Relaxed structures: I4/mmm Ca4P2O(001) on Fm-3m BaS(100)

1 cell of Ca4P2O(001) on 1 of BaS(100), with [100] along [011]; the film is strained by +0.8% and +0.8% in the plane and −0.2% along its normal. The learned potential PET-MAD placed the film on the substrate, for up to three pairs of terminations. DFT then relaxed up to 6 Å on each side of the interface, with the rest of the substrate held and the rest of the film rigid, and the same atoms of each slab alone.

The interface (6 Ba, 12 Ca, 3 O, 6 P and 6 S atoms), relaxed in r2SCAN+rVV10:
33
Lattice="4.517 0 0 0 4.517 0 0 0 51.84" pbc="T T F"
S 0.002 0.002 6.558
Ba 2.262 2.259 6.552
Ba 0.004 0.004 9.692
S 2.26 2.264 9.683
S 0 0 12.9
Ba 2.259 2.259 12.9
Ba 0 0 16.094
S 2.259 2.259 16.094
Ba 2.263 2.256 19.291
S 0.004 4.515 19.286
S 2.267 2.256 22.48
Ba 0.009 4.514 22.517
Ca 2.271 2.254 25.266
P 0.01 4.512 25.767
Ca 0.011 2.253 27.809
O 2.269 2.253 27.79
Ca 2.269 4.512 27.811
P 0.011 4.512 29.838
Ca 2.27 2.253 30.399
Ca 0.011 4.512 32.701
P 2.269 2.253 33.262
Ca 0.011 2.253 35.294
O 0.011 4.512 35.295
Ca 2.27 4.512 35.296
P 2.269 2.253 37.328
Ca 0.011 4.512 37.889
Ca 2.27 2.253 40.191
P 0.011 4.512 40.752
Ca 0.01 2.251 42.799
O 2.269 2.252 42.842
Ca 2.269 4.51 42.798
P 0.006 4.508 44.85
Ca 2.27 2.261 45.295

The strained slab of I4/mmm Ca4P2O(001) alone (12 Ca, 3 O and 6 P atoms), relaxed in r2SCAN+rVV10:
21
Lattice="4.517 0 0 0 4.517 0 0 0 33.6" pbc="T T F"
Ca 2.272 2.259 6.818
P 0.013 4.512 7.258
O 2.272 2.255 9.246
Ca 0.013 2.254 9.297
Ca 2.272 4.513 9.298
P 0.014 4.513 11.346
Ca 2.272 2.254 11.908
Ca 0.014 4.513 14.209
P 2.272 2.254 14.77
Ca 0.013 2.254 16.802
O 0.014 4.513 16.803
Ca 2.273 4.513 16.804
P 2.272 2.254 18.836
Ca 0.014 4.513 19.397
Ca 2.272 2.254 21.699
P 0.014 4.513 22.26
Ca 0.013 2.251 24.307
O 2.272 2.253 24.35
Ca 2.272 4.511 24.306
P 0.009 4.509 26.358
Ca 2.273 2.261 26.803
